Relaxed structures: In0.1875Ga0.8125As/GaAs0.375P0.625 on GaAs(001)

Each layer is strained to the substrate's lattice, and an alloy is one quasirandom cell.

A superlattice of the two layers (As35Ga44In4P13), relaxed in r2SCAN:
96
Lattice="7.9917 0 0 0 7.9917 0 0 0 33.6103" pbc="T T T"
Ga 4.006 3.999 0.756
Ga 7.977 4.036 0.762
Ga 4.008 7.989 0.757
In 7.977 7.954 0.779
As 2.015 4.005 2.173
As 5.973 4.007 2.199
As 2.108 7.989 2.257
As 5.88 7.989 2.284
Ga 2.048 2.018 3.622
Ga 5.944 2.02 3.638
Ga 2.058 5.979 3.634
Ga 5.934 5.979 3.655
As 0.004 2.001 4.937
As 0.005 5.994 4.938
As 3.992 2.013 5.135
As 3.991 5.982 5.152
In 0.002 0.002 6.564
Ga 3.994 0.005 6.576
In 0.002 3.997 6.568
Ga 3.994 3.993 6.573
As 2.09 0.002 8.1
As 5.902 0.002 8.1
As 2.104 3.995 8.081
As 5.888 3.996 8.081
Ga 2.054 2.011 9.495
Ga 5.938 2.011 9.499
Ga 2.054 5.982 9.494
Ga 5.937 5.982 9.498
As 0.003 2.086 10.82
As 0.003 5.907 10.821
As 3.992 1.995 10.987
As 3.992 5.998 10.987
In 0.009 0.003 12.347
Ga 0.006 3.995 12.334
Ga 3.99 0.001 12.408
Ga 3.99 3.997 12.393
As 1.986 3.996 13.803
As 6.007 3.996 13.774
As 2.076 0.002 13.9
As 5.918 0.003 13.87
Ga 5.979 2.022 15.226
Ga 5.986 5.973 15.219
Ga 2.012 2.021 15.267
Ga 2.008 5.973 15.261
As 7.972 2.003 16.637
As 7.972 5.99 16.637
As 4.016 2.023 16.679
As 4.017 5.969 16.66
Ga 7.941 0.001 18.043
Ga 4.049 4.006 18.101
Ga 7.94 3.995 18.053
Ga 4.05 7.982 18.056
As 1.984 4.004 19.423
P 6.01 4.002 19.436
As 1.992 7.984 19.406
P 6.003 7.985 19.418
Ga 6.001 1.995 20.737
Ga 1.994 1.995 20.799
Ga 1.952 5.997 20.828
Ga 6.04 5.997 20.763
As 4.011 1.996 22.166
As 7.979 1.995 22.172
As 4.009 5.994 22.159
P 7.979 5.995 22.152
Ga 7.986 4.05 23.522
Ga 7.986 7.936 23.522
Ga 4.002 3.999 23.567
Ga 4.002 7.987 23.567
P 1.984 4.009 24.858
P 6.009 4.011 24.856
P 1.982 7.976 24.854
P 6.01 7.975 24.851
Ga 6.047 1.994 26.132
Ga 1.945 1.993 26.155
Ga 1.994 5.996 26.196
Ga 6 5.996 26.18
As 4.01 1.986 27.497
P 7.977 1.994 27.505
P 4.011 6.002 27.494
P 7.979 5.994 27.504
Ga 4.046 4.048 28.827
Ga 7.946 3.997 28.815
Ga 7.945 7.987 28.822
Ga 4.043 7.936 28.873
As 2.002 4.009 30.173
P 5.993 4.008 30.173
As 1.979 7.972 30.214
P 6.013 7.973 30.212
Ga 5.985 2.012 31.49
Ga 6.037 5.971 31.541
Ga 2.007 2.013 31.567
Ga 1.949 5.97 31.619
As 7.972 2.086 32.908
P 7.97 5.902 32.923
As 4.016 1.998 32.956
As 4.012 5.992 32.954
